Relaxed crystal structures

NaHf3N4 (P63/mmc), relaxed in r2SCAN:
{"group": "P6_3/mmc", "cell": {"a": 3.221, "c": 22.017}, "sites": [["Na", "2c", "1/3", "2/3", 0.25], ["Hf", "2a", 0, 0, 0], ["Hf", "4f", "1/3", "2/3", 0.6242], ["N", "4e", 0, 0, 0.1691], ["N", "4f", "1/3", "2/3", 0.0588]]}

NaHf3N4 (P63/mmc), relaxed in PBEsol:
{"group": "P6_3/mmc", "cell": {"a": 3.205, "c": 21.917}, "sites": [["Na", "2c", "1/3", "2/3", 0.25], ["Hf", "2a", 0, 0, 0], ["Hf", "4f", "1/3", "2/3", 0.6237], ["N", "4e", 0, 0, 0.1692], ["N", "4f", "1/3", "2/3", 0.0587]]}

CaTh3N4 (P63/mmc), no spin, relaxed in r2SCAN:
{"group": "P6_3/mmc", "cell": {"a": 3.646, "c": 23.801}, "sites": [["Ca", "2c", "1/3", "2/3", 0.25], ["Th", "2a", 0, 0, 0], ["Th", "4f", "1/3", "2/3", 0.6268], ["N", "4e", 0, 0, 0.1811], ["N", "4f", "1/3", "2/3", 0.0652]]}

SrTh3N4 (P63/mmc), no spin, relaxed in r2SCAN:
{"group": "P6_3/mmc", "cell": {"a": 3.679, "c": 24.229}, "sites": [["Sr", "2c", "1/3", "2/3", 0.25], ["Th", "2a", 0, 0, 0], ["Th", "4f", "1/3", "2/3", 0.6237], ["N", "4e", 0, 0, 0.1762], ["N", "4f", "1/3", "2/3", 0.0633]]}

BaHf3N4 (P63/mmc), relaxed in r2SCAN:
{"group": "P6_3/mmc", "cell": {"a": 3.272, "c": 23.224}, "sites": [["Ba", "2c", "1/3", "2/3", 0.25], ["Hf", "2a", 0, 0, 0], ["Hf", "4f", "1/3", "2/3", 0.6141], ["N", "4e", 0, 0, 0.1605], ["N", "4f", "1/3", "2/3", 0.0554]]}
